Relaxed point defects in Zn3CdTe4 (P-43m)

Each is one defect in a periodic cell, named by the atoms that it adds and removes. Nearby atoms may have rearranged, and its site needn't be the most stable one. Unless it was free, the lattice is the bulk crystal's, which may come from another functional.

One Te vacancy (Cd8Te31Zn24), relaxed in r2SCAN+rVV10:
63
Lattice="12.3838 0 0 0 12.3838 0 12.3838 12.3838 12.3838" pbc="T T T"
Cd 6.108 6.107 0.03
Zn 9.406 9.405 0.024
Zn 2.68 2.679 0.11
Cd 0.804 0.804 0.352
Te 11.015 11.014 1.446
Te 4.404 4.403 1.508
Te 10.725 4.621 1.524
Te 7.812 7.811 1.533
Te 4.621 10.724 1.524
Te 7.803 1.6 1.59
Te 1.601 7.802 1.59
Zn 6.148 3.105 3.007
Zn 3.106 6.148 3.007
Zn 12.311 9.33 2.981
Zn 9.331 12.311 2.981
Zn 9.244 6.217 3.065
Zn 6.218 9.243 3.065
Zn 12.038 3.39 3.354
Zn 3.39 12.038 3.354
Te 7.762 4.571 4.533
Te 4.572 7.761 4.533
Te 10.771 7.815 4.532
Te 7.815 10.771 4.532
Te 13.944 10.72 4.598
Te 10.721 13.944 4.598
Te 16.947 13.991 4.566
Te 13.992 16.947 4.566
Cd 6.186 6.186 6.176
Cd 12.378 6.227 6.187
Zn 15.486 9.228 6.195
Zn 9.289 9.289 6.169
Cd 6.228 12.377 6.187
Cd 12.405 12.405 6.219
Zn 15.427 15.427 6.229
Zn 9.228 15.485 6.195
Te 7.798 7.797 7.777
Te 16.979 10.748 7.769
Te 10.776 10.775 7.785
Te 20.19 13.98 7.837
Te 10.748 16.978 7.769
Te 16.952 16.951 7.769
Te 13.981 20.189 7.837
Te 13.978 13.977 7.85
Zn 12.399 9.358 9.34
Zn 15.487 12.303 9.312
Zn 9.359 12.399 9.34
Zn 12.304 15.486 9.312
Zn 18.535 15.466 9.3
Zn 15.466 18.534 9.3
Zn 21.66 18.584 9.288
Zn 18.584 21.659 9.288
Te 20.204 10.774 10.767
Te 16.905 13.988 10.773
Te 13.989 16.905 10.773
Te 20.166 16.959 10.768
Te 10.774 20.204 10.767
Te 16.959 20.165 10.768
Te 13.906 10.906 10.883
Te 10.906 13.905 10.883
Cd 18.585 12.425 12.32
Zn 21.673 15.404 12.298
Cd 12.425 18.584 12.32
Zn 15.405 21.673 12.298
